Relaxed point defects in SrLa3Al2Ir2O12 (R-3)

Each is one defect in a periodic cell, named by the atoms that it adds and removes. Nearby atoms may have rearranged, and its site needn't be the most stable one. Unless it was free, the lattice is the bulk crystal's, which may come from another functional.

One O vacancy (Al8Ir8La12O47Sr4, net moment 3.1 μB), relaxed in r2SCAN:
79
Lattice="5.5381 -3.1974 8.7991 -5.5381 -3.1974 8.7991 0 0 -26.3972" pbc="T T T"
O 1.275 -1.127 -20.914
Ir -0.008 -0.009 -19.78
O -0.247 -1.654 -18.541
O 3.97 -2.65 -16.621
O -1.365 -2.72 -16.455
Ir 2.671 -1.622 -15.471
Ir -2.753 -1.611 -15.412
O 2.422 -3.278 -14.371
O -3.052 -3.289 -14.299
La -0.044 -3.248 -14.218
O -1.159 -1.094 -14.25
O 1.27 -4.24 -12.206
O -1.631 -3.709 -12.124
O 3.863 -3.738 -12.068
O 0.343 -1.512 -12.114
Ir 0.008 -3.19 -11.006
La -2.709 -4.751 -9.981
O -0.296 -4.873 -9.902
La 2.777 -4.769 -9.899
O 1.634 -2.654 -9.904
O -3.893 -2.645 -9.926
Sr 0.002 -0.06 -9.911
O -1.274 -2.187 -9.789
Al 0.012 -6.387 -8.813
O 1.16 -5.302 -7.765
La -0.016 -3.186 -7.683
O -2.497 -3.106 -7.678
O 3.046 -3.126 -7.725
O 1.291 -1.122 -7.717
O -0.309 -1.675 -5.552
Sr -0.017 -6.348 -5.499
O -1.2 -4.153 -5.475
O 1.487 -3.708 -5.486
La -2.74 -1.619 -5.492
La 2.76 -1.615 -5.513
O -4.032 -3.719 -5.437
Al -0.015 -3.181 -4.409
Al 5.526 -3.199 -4.401
O 3.988 -2.716 -3.406
La -2.755 -4.768 -3.297
La 2.714 -4.774 -3.324
O 0.265 -4.712 -3.295
O -1.532 -2.66 -3.348
O 1.165 -2.207 -3.343
Sr 0.009 -0.016 -3.309
Ir 2.757 -1.611 -2.219
O 2.452 -3.315 -1.152
O -1.288 -5.259 -1.083
O -3.034 -3.256 -1.067
La 0.007 -3.211 -1.11
O -1.135 -1.083 -1.053
Al -2.769 -4.793 0
Al 2.76 -4.791 -0.007
O 1.267 -4.231 1.007
Sr -0.011 -6.368 1.108
O -1.618 -3.756 1.104
O 3.882 -3.73 1.112
La -2.732 -1.622 1.081
La 2.737 -1.603 1.131
O 0.306 -1.507 1.091
Ir -0.003 -3.189 2.204
O -0.329 -4.857 3.33
O -3.87 -2.663 3.281
O 1.627 -2.673 3.311
O -1.267 -2.118 3.39
Al -2.772 -1.601 4.397
Al 2.754 -1.6 4.392
O 1.159 -5.294 5.448
La 0.005 -3.183 5.442
O -2.443 -3.09 5.534
O 3.046 -3.093 5.499
Ir 2.76 -4.759 6.631
O -1.191 -4.261 7.694
O -3.978 -3.696 7.8
O 1.519 -3.586 7.838
Al -0.104 -3.306 8.704
O 0.402 -4.592 9.94
Ir 0.014 -6.361 10.984
O -1.3 -5.283 12.117
